Relaxed structures from a DFT study of B on Ge's site next to interstitial H in Ge (Fd-3m)

They can include metastable forms and reference structures, such as a clean host or a free molecule. Learned potentials proposed many of the starting structures, and made any amorphous part.

A periodic cell (BGe255H), relaxed in HSE06:
257
Lattice="-11.372 11.372 11.372 11.372 -11.372 11.372 11.372 11.372 -11.372" pbc="T T T"
Ge 8.533 8.537 -8.532
Ge 7.111 7.113 -7.11
Ge 12.791 7.106 -7.107
Ge 9.956 9.969 -7.126
Ge 7.146 12.802 -7.145
Ge 8.527 5.687 -5.687
Ge 5.688 8.529 -5.686
Ge 11.37 8.54 -5.697
Ge 8.533 11.375 -5.694
Ge 5.71 14.213 -5.707
Ge 7.106 4.265 -4.263
Ge 12.791 4.262 -4.264
Ge 4.269 7.105 -4.262
Ge 9.95 7.114 -4.271
Ge 15.629 7.111 -4.268
Ge 7.111 9.953 -4.27
Ge 12.791 9.95 -4.263
Ge 4.279 12.795 -4.277
Ge 2.851 14.214 -2.851
Ge 2.788 2.823 -2.764
Ge 8.527 2.842 -2.842
Ge 5.685 5.682 -2.839
Ge 11.37 5.689 -2.846
Ge 17.044 5.688 -2.845
Ge 2.846 8.523 -2.839
Ge 8.527 8.53 -2.844
Ge 14.21 8.529 -2.841
Ge 5.688 11.37 -2.845
Ge 7.103 1.423 -1.419
Ge 18.482 1.406 -1.399
Ge 4.258 4.264 -1.421
Ge 9.949 4.266 -1.424
Ge 15.631 4.262 -1.419
Ge 1.436 7.104 -1.399
Ge 7.106 7.106 -1.422
Ge 12.791 7.106 -1.419
Ge 4.266 9.948 -1.421
Ge 9.949 9.949 -1.421
Ge 1.426 12.794 -1.423
Ge 7.108 12.791 -1.422
Ge 4.264 15.636 -1.422
Ge 1.418 18.483 -1.419
Ge 1.307 1.535 -1.225
Ge 2.821 0.021 0.009
Ge 8.528 0.001 -0.002
Ge 14.216 -0.002 0
Ge 19.979 0.054 0.02
Ge 5.677 2.839 0.004
Ge 11.371 2.845 -0.002
Ge 17.056 2.844 -0.001
Ge 2.787 5.607 0.02
Ge 8.527 5.685 0.001
Ge 14.212 5.686 0.004
Ge 5.663 8.504 0.002
Ge 11.37 8.529 0.002
Ge 2.843 11.37 0
Ge 8.52 11.363 0.001
Ge 5.685 14.213 -0.001
Ge 2.841 17.058 -0.002
Ge 0.003 19.909 0.004
B 0.164 2.678 0.165
Ge -1.226 1.535 1.308
Ge 1.307 4.068 1.308
Ge 1.431 -1.424 1.432
Ge 7.107 -1.422 1.42
Ge 12.794 -1.423 1.422
Ge 18.518 -1.384 1.414
Ge 4.266 1.411 1.432
Ge 9.949 1.424 1.419
Ge 15.638 1.42 1.423
Ge 18.482 4.242 1.437
Ge 7.103 4.262 1.42
Ge 12.791 4.266 1.427
Ge -1.4 7.104 1.437
Ge 4.226 7.068 1.414
Ge 9.949 7.106 1.424
Ge 15.636 7.104 1.427
Ge 1.422 9.948 1.423
Ge 7.094 9.935 1.42
Ge -1.424 12.794 1.427
Ge 4.265 12.791 1.422
Ge 9.948 12.787 1.421
Ge 1.418 15.637 1.419
Ge 7.107 15.634 1.42
Ge -1.42 18.483 1.42
Ge 14.22 -2.842 2.844
Ge 0.007 0.021 2.822
Ge 5.692 -0.004 2.847
Ge 11.373 0.003 2.839
Ge 17.07 0.003 2.84
Ge -2.765 2.823 2.789
Ge 2.821 2.835 2.822
Ge 8.528 2.845 2.842
Ge 14.216 2.843 2.844
Ge 0.019 5.607 2.789
Ge 5.677 5.681 2.84
Ge -2.841 8.523 2.847
Ge 2.838 8.516 2.84
Ge 8.525 8.526 2.845
Ge -0.001 11.37 2.844
Ge 5.684 11.365 2.844
Ge 11.371 11.37 2.845
Ge 2.838 14.212 2.839
Ge 8.528 14.211 2.841
Ge -0.003 17.058 2.842
Ge 5.685 17.056 2.839
Ge 2.846 19.894 2.847
Ge 11.372 5.694 2.852
Ge -2.852 14.214 2.852
Ge 4.245 4.258 4.246
Ge 1.412 7.068 4.227
Ge 12.798 -4.268 4.266
Ge 4.264 -1.423 4.266
Ge 9.948 -1.416 4.259
Ge 15.644 -1.419 4.262
Ge 1.431 1.411 4.267
Ge 7.107 1.423 4.265
Ge 12.795 1.421 4.266
Ge -1.422 4.264 4.259
Ge 9.949 4.265 4.266
Ge 15.638 4.264 4.267
Ge -4.264 7.105 4.27
Ge 7.101 7.103 4.262
Ge 12.791 7.12 4.281
Ge -1.422 9.948 4.267
Ge 4.26 9.942 4.262
Ge 9.95 9.948 4.267
Ge -4.278 12.795 4.281
Ge 1.421 12.791 4.266
Ge 7.11 12.788 4.266
Ge -1.423 15.636 4.265
Ge 4.258 15.638 4.259
Ge 14.218 -5.69 5.692
Ge 5.684 -2.843 5.686
Ge 11.378 -2.832 5.675
Ge 2.845 -0.004 5.693
Ge 8.53 0.004 5.686
Ge 14.22 -0.001 5.685
Ge 0.003 2.839 5.678
Ge 5.674 2.844 5.675
Ge 11.373 2.844 5.686
Ge -2.84 5.682 5.686
Ge 2.839 5.681 5.678
Ge 8.527 5.686 5.685
Ge 14.216 5.688 5.689
Ge -5.688 8.529 5.689
Ge 0.001 8.504 5.665
Ge 5.684 8.526 5.686
Ge 11.373 8.55 5.711
Ge -2.847 11.37 5.689
Ge 2.843 11.365 5.685
Ge 8.531 11.368 5.692
Ge -5.709 14.213 5.711
Ge -0.002 14.213 5.686
Ge 5.674 14.208 5.675
Ge 2.838 17.056 5.686
Ge 9.935 -4.244 7.087
Ge 7.103 -1.415 7.104
Ge 12.798 -1.423 7.111
Ge -1.42 1.423 7.104
Ge 4.264 1.423 7.109
Ge 9.952 1.423 7.109
Ge -4.264 4.265 7.107
Ge 1.419 4.262 7.104
Ge 7.1 4.264 7.101
Ge 12.795 4.265 7.109
Ge -7.112 7.113 7.112
Ge -1.423 7.106 7.107
Ge 4.261 7.103 7.102
Ge 9.949 7.108 7.109
Ge 1.419 9.935 7.095
Ge 7.109 9.945 7.11
Ge -4.271 9.953 7.112
Ge -7.146 12.801 7.147
Ge -1.423 12.791 7.109
Ge 4.264 12.788 7.111
Ge 7.086 15.65 7.087
Ge 11.412 -5.642 8.485
Ge 8.526 -2.83 8.527
Ge -0.003 0.001 8.529
Ge 5.685 0.004 8.531
Ge 11.375 0.002 8.529
Ge -2.843 2.842 8.528
Ge 2.841 2.845 8.529
Ge 8.525 2.844 8.526
Ge -5.688 5.687 8.529
Ge 0 5.685 8.528
Ge 5.684 5.687 8.528
Ge 11.372 5.687 8.53
Ge -8.533 8.537 8.534
Ge -2.845 8.529 8.528
Ge 2.844 8.526 8.527
Ge 8.532 8.529 8.533
Ge -5.695 11.375 8.534
Ge 0 11.363 8.521
Ge 5.69 11.368 8.533
Ge 2.84 14.211 8.529
Ge 8.484 14.174 8.485
Ge 9.774 -6.932 9.775
Ge 7.086 -4.244 9.937
Ge 4.258 -1.416 9.949
Ge 1.418 1.424 9.95
Ge 9.947 4.265 9.948
Ge 1.422 7.106 9.95
Ge -1.423 9.949 9.95
Ge 1.419 12.788 9.949
Ge 9.951 -1.417 9.953
Ge 7.107 1.423 9.953
Ge -1.425 4.267 9.95
Ge 4.264 4.265 9.951
Ge -4.272 7.114 9.951
Ge 7.108 7.108 9.95
Ge 4.266 9.948 9.951
Ge -7.127 9.969 9.958
Ge 9.95 9.956 9.951
H 10.785 -7.942 10.785
Ge 8.484 -5.642 11.414
Ge 5.674 -2.832 11.379
Ge 11.37 -2.842 11.371
Ge 2.838 0.003 11.375
Ge 8.528 0.002 11.376
Ge -0.003 2.845 11.373
Ge 5.685 2.844 11.374
Ge 11.369 2.842 11.37
Ge -2.847 5.689 11.371
Ge 2.851 5.693 11.373
Ge 8.529 5.687 11.373
Ge -5.698 8.54 11.371
Ge 0.001 8.529 11.371
Ge 5.71 8.55 11.374
Ge 1.421 -1.423 12.796
Ge 7.11 -1.423 12.799
Ge 4.265 1.421 12.796
Ge 1.426 4.266 12.793
Ge 7.108 4.265 12.796
Ge -7.108 7.106 12.792
Ge -1.42 7.106 12.792
Ge 4.279 7.12 12.792
Ge 5.69 -5.689 14.219
Ge 2.843 -2.842 14.222
Ge 5.684 -0.001 14.222
Ge 2.843 2.843 14.217
Ge 0.003 5.686 14.213
Ge 5.688 5.688 14.217
Ge -2.842 8.529 14.211
Ge 4.26 -1.419 15.645
Ge 1.422 1.42 15.639
Ge -1.42 4.262 15.632
Ge 4.266 4.264 15.639
Ge -4.269 7.111 15.63
Ge -2.846 5.688 17.045
Ge 2.838 0.003 17.071
Ge -0.002 2.844 17.057
Ge 1.412 -1.384 18.519
Ge -1.4 1.406 18.483
Ge 1.436 4.242 18.483
Ge 0.019 0.054 19.98

A periodic cell (BGe255H), relaxed in r2SCAN:
257
Lattice="-11.3521 11.3521 11.3521 11.3521 -11.3521 11.3521 11.3521 11.3521 -11.3521" pbc="T T T"
Ge 8.518 8.522 -8.517
Ge 7.099 7.1 -7.098
Ge 12.769 7.094 -7.094
Ge 9.939 9.951 -7.112
Ge 7.133 12.779 -7.132
Ge 8.513 5.677 -5.676
Ge 5.678 8.515 -5.676
Ge 11.351 8.524 -5.686
Ge 8.518 11.356 -5.684
Ge 5.7 14.188 -5.697
Ge 7.094 4.257 -4.255
Ge 12.769 4.255 -4.256
Ge 4.262 7.093 -4.255
Ge 9.933 7.101 -4.263
Ge 15.602 7.099 -4.261
Ge 7.099 9.936 -4.262
Ge 12.769 9.933 -4.256
Ge 4.272 12.772 -4.269
Ge 2.784 2.819 -2.76
Ge 8.512 2.837 -2.837
Ge 5.676 5.672 -2.834
Ge 11.35 5.679 -2.841
Ge 17.014 5.678 -2.84
Ge 2.842 8.508 -2.834
Ge 8.513 8.515 -2.839
Ge 14.185 8.515 -2.836
Ge 5.679 11.35 -2.84
Ge 2.846 14.189 -2.845
Ge 7.091 1.421 -1.416
Ge 18.45 1.405 -1.397
Ge 4.251 4.256 -1.418
Ge 9.932 4.259 -1.421
Ge 15.604 4.255 -1.417
Ge 1.433 7.091 -1.397
Ge 7.094 7.094 -1.419
Ge 12.769 7.094 -1.417
Ge 4.259 9.931 -1.418
Ge 9.932 9.932 -1.419
Ge 1.424 12.772 -1.42
Ge 7.096 12.769 -1.419
Ge 4.257 15.609 -1.419
Ge 1.417 18.451 -1.416
Ge 1.307 1.53 -1.225
Ge 2.818 0.02 0.009
Ge 8.514 0.001 -0.002
Ge 14.192 -0.001 0
Ge 19.943 0.054 0.019
Ge 5.668 2.834 0.004
Ge 11.352 2.84 -0.001
Ge 17.027 2.839 0
Ge 2.784 5.599 0.019
Ge 8.512 5.675 0.001
Ge 14.188 5.676 0.004
Ge -0.001 8.515 0
Ge 5.654 8.489 0.002
Ge 11.35 8.514 0.002
Ge 2.839 11.35 0
Ge 8.506 11.343 0.002
Ge 5.676 14.188 -0.001
Ge 2.836 17.028 -0.002
Ge 0.003 19.874 0.004
B 0.17 2.667 0.171
Ge -1.226 1.53 1.308
Ge 1.307 4.064 1.308
Ge 1.429 -1.421 1.43
Ge 7.096 -1.419 1.418
Ge 12.773 -1.421 1.42
Ge 18.485 -1.382 1.411
Ge 4.259 1.408 1.43
Ge 9.932 1.421 1.417
Ge 15.611 1.417 1.421
Ge 18.45 4.235 1.433
Ge 7.091 4.255 1.417
Ge 12.769 4.259 1.425
Ge -1.398 7.091 1.433
Ge 4.219 7.056 1.411
Ge 9.932 7.094 1.421
Ge 15.609 7.092 1.425
Ge 1.42 9.931 1.421
Ge 7.082 9.917 1.418
Ge -1.421 12.772 1.425
Ge 4.258 12.769 1.42
Ge 9.931 12.765 1.418
Ge 1.416 15.61 1.417
Ge -1.417 18.451 1.417
Ge 14.196 -2.837 2.839
Ge 0.008 0.02 2.818
Ge 5.683 -0.004 2.842
Ge 11.354 0.003 2.835
Ge 17.04 0.004 2.835
Ge -2.761 2.819 2.785
Ge 2.818 2.829 2.818
Ge 8.514 2.84 2.837
Ge 14.192 2.838 2.84
Ge 0.018 5.599 2.785
Ge 5.668 5.671 2.835
Ge 11.353 5.684 2.847
Ge -2.835 8.508 2.842
Ge 2.834 8.501 2.835
Ge 8.511 8.511 2.84
Ge -0.001 11.35 2.84
Ge 5.674 11.346 2.839
Ge -2.846 14.189 2.847
Ge 2.834 14.188 2.835
Ge 8.513 14.186 2.837
Ge -0.003 17.028 2.837
Ge 5.675 17.026 2.834
Ge 2.841 19.859 2.842
Ge 4.239 4.25 4.24
Ge 1.411 7.056 4.22
Ge 12.776 -4.26 4.258
Ge 4.257 -1.42 4.258
Ge 9.931 -1.414 4.252
Ge 15.617 -1.416 4.254
Ge 1.429 1.409 4.26
Ge 7.095 1.421 4.258
Ge 12.773 1.418 4.259
Ge -1.419 4.256 4.252
Ge 9.932 4.258 4.258
Ge 15.611 4.257 4.259
Ge -4.256 7.093 4.263
Ge 7.089 7.091 4.254
Ge 12.769 7.108 4.273
Ge -1.419 9.931 4.259
Ge 4.253 9.925 4.254
Ge 9.933 9.931 4.26
Ge -4.27 12.772 4.273
Ge 1.419 12.769 4.259
Ge 7.098 12.766 4.258
Ge -1.42 15.609 4.258
Ge 4.251 15.611 4.252
Ge 14.194 -5.68 5.682
Ge 5.675 -2.838 5.676
Ge 11.359 -2.827 5.666
Ge 2.841 -0.004 5.683
Ge 8.516 0.004 5.676
Ge 14.196 -0.001 5.675
Ge 0.003 2.834 5.669
Ge 5.665 2.839 5.666
Ge 11.353 2.839 5.677
Ge -2.834 5.672 5.677
Ge 2.834 5.671 5.668
Ge 8.512 5.677 5.676
Ge 14.192 5.678 5.679
Ge -5.677 8.515 5.679
Ge 0.001 8.489 5.655
Ge 5.675 8.511 5.676
Ge 11.354 8.535 5.701
Ge 2.838 11.346 5.675
Ge 8.517 11.348 5.682
Ge -2.841 11.35 5.68
Ge -5.698 14.188 5.701
Ge -0.002 14.188 5.677
Ge 5.664 14.183 5.665
Ge 2.833 17.026 5.676
Ge 9.918 -4.237 7.075
Ge 7.091 -1.412 7.092
Ge 12.776 -1.42 7.099
Ge -1.417 1.421 7.092
Ge 4.257 1.421 7.096
Ge 9.935 1.42 7.096
Ge -4.256 4.257 7.094
Ge 1.417 4.255 7.092
Ge 7.088 4.256 7.089
Ge 12.773 4.258 7.096
Ge -7.099 7.1 7.1
Ge -1.42 7.094 7.094
Ge 4.253 7.091 7.09
Ge 9.932 7.096 7.097
Ge -4.263 9.936 7.1
Ge 1.417 9.917 7.083
Ge 7.097 9.927 7.097
Ge -7.133 12.779 7.134
Ge -1.42 12.769 7.096
Ge 4.257 12.766 7.099
Ge 7.074 15.623 7.075
Ge 11.39 -5.634 8.473
Ge 8.511 -2.825 8.513
Ge -0.003 0.001 8.514
Ge 5.675 0.004 8.517
Ge 11.355 0.002 8.514
Ge -2.837 2.837 8.513
Ge 2.836 2.84 8.514
Ge 8.51 2.839 8.511
Ge -5.677 5.677 8.514
Ge 0.001 5.675 8.513
Ge 5.675 5.677 8.513
Ge 11.353 5.677 8.516
Ge -8.518 8.522 8.519
Ge -2.84 8.515 8.514
Ge 2.839 8.511 8.512
Ge 8.518 8.514 8.519
Ge 0.001 11.343 8.507
Ge 5.681 11.348 8.518
Ge -5.685 11.355 8.519
Ge 2.836 14.186 8.514
Ge 8.472 14.152 8.473
Ge 9.762 -6.924 9.762
Ge 7.074 -4.237 9.919
Ge 4.251 -1.413 9.931
Ge 9.935 -1.414 9.936
Ge 1.416 1.421 9.933
Ge 7.095 1.42 9.936
Ge -1.422 4.259 9.933
Ge 4.257 4.258 9.933
Ge 9.93 4.258 9.931
Ge -4.264 7.101 9.934
Ge 1.42 7.094 9.933
Ge 7.096 7.096 9.933
Ge -1.42 9.932 9.933
Ge 4.259 9.931 9.934
Ge 9.933 9.939 9.934
Ge -7.113 9.951 9.94
Ge 1.417 12.765 9.932
H 10.766 -7.929 10.767
Ge 8.472 -5.634 11.39
Ge 5.664 -2.827 11.36
Ge 2.834 0.004 11.355
Ge 8.513 0.002 11.356
Ge -0.002 2.84 11.353
Ge 5.676 2.839 11.354
Ge 11.35 2.838 11.351
Ge -2.842 5.679 11.351
Ge 2.846 5.684 11.354
Ge 8.515 5.677 11.353
Ge -5.687 8.524 11.352
Ge 0.001 8.514 11.351
Ge 5.7 8.535 11.355
Ge 1.419 -1.421 12.773
Ge 7.098 -1.42 12.777
Ge 4.258 1.418 12.773
Ge -4.257 4.255 12.77
Ge 1.424 4.259 12.77
Ge 7.096 4.258 12.773
Ge -7.095 7.094 12.77
Ge -1.417 7.094 12.77
Ge 4.272 7.108 12.77
Ge 5.681 -5.68 14.194
Ge 2.838 -2.837 14.197
Ge -0.001 -0.001 14.193
Ge 5.674 -0.001 14.197
Ge 2.839 2.838 14.193
Ge 0.003 5.676 14.189
Ge 5.679 5.678 14.192
Ge -2.836 8.514 14.186
Ge 4.253 -1.416 15.618
Ge 1.42 1.418 15.612
Ge -1.418 4.255 15.605
Ge 4.259 4.257 15.612
Ge -4.262 7.099 15.603
Ge 2.834 0.003 17.041
Ge -0.001 2.839 17.028
Ge -2.841 5.678 17.015
Ge 1.411 -1.382 18.486
Ge -1.398 1.405 18.451
Ge 1.433 4.236 18.451
Ge 0.018 0.054 19.944
